Relaxed crystal structures

MgNiSiO4 (Pnma), relaxed in r2SCAN+U+rVV10:
{"group": "Pnma", "cell": {"a": 10.031, "b": 5.943, "c": 4.748}, "sites": [["Mg", "4a", 0, 0, 0], ["Ni", "4c", 0.2264, 0.25, 0.495], ["Si", "4c", 0.4049, 0.25, 0.9289], ["O", "4c", 0.0542, 0.25, 0.7211], ["O", "4c", 0.4093, 0.25, 0.2684], ["O", "8d", 0.1642, 0.5307, 0.2763]]}

BaSrNiWO6 (F-43m), relaxed in r2SCAN+U+rVV10:
{"group": "F-43m", "cell": {"a": 7.968}, "sites": [["Ba", "4a", 0, 0, 0], ["Sr", "4b", 0.5, 0.5, 0.5], ["Ni", "4c", 0.25, 0.25, 0.25], ["W", "4d", 0.75, 0.75, 0.75], ["O", "24g", 0.5093, 0.25, 0.25]]}
